Relaxed surfaces of W7MoSe16 (P-6m2)

Miller indices refer to the conventional cell with roughly a = 6.6 Å, c = 14.7 Å. A slab's termination, or an adsorbate's site, needn't be the most stable one. Unless it was free, the lattice is the bulk crystal's, which may come from another functional.

A (0001) slab (2 Mo, 32 Se and 14 W atoms), relaxed in r2SCAN+rVV10 with the first 24 atoms held:
48
Lattice="6.6046 0 0 -3.3023 5.7197 0 0 0 37.8193" pbc="T T F"
Se 1.651 0.953 13.952
Se 4.953 0.953 13.952
Se 0 3.813 13.952
Se 3.302 3.813 13.952
W 0 0 15.618
W 3.302 0 15.618
W -1.651 2.86 15.618
W 1.651 2.86 15.618
Se 1.651 0.953 17.283
Se 4.953 0.953 17.283
Se 0 3.813 17.283
Se 3.302 3.813 17.283
Se 0 0 20.541
Se 3.302 0.001 20.536
Se 1.652 2.859 20.536
Se 4.953 2.859 20.536
W 1.657 0.957 22.201
W 4.947 0.957 22.201
Mo 0 3.813 22.201
W 3.302 3.806 22.201
Se 0 0 23.861
Se 3.302 0.001 23.866
Se 1.652 2.859 23.866
Se 4.953 2.859 23.866
Se 0 0 7.377
Se 3.302 0.001 7.373
Se 1.652 2.859 7.373
Se 4.953 2.859 7.373
W 1.657 0.957 9.036
W 4.947 0.957 9.036
Mo 0 3.813 9.035
W 3.302 3.806 9.036
Se 0 0 10.695
Se 3.302 0.001 10.7
Se 1.652 2.859 10.7
Se 4.953 2.859 10.7
Se 1.651 0.953 27.118
Se 4.953 0.953 27.118
Se 0 3.813 27.118
Se 3.302 3.813 27.118
W 0 0 28.783
W 3.302 0 28.783
W -1.651 2.86 28.783
W 1.651 2.86 28.783
Se 1.651 0.953 30.447
Se 4.953 0.953 30.447
Se 0 3.813 30.447
Se 3.302 3.813 30.447
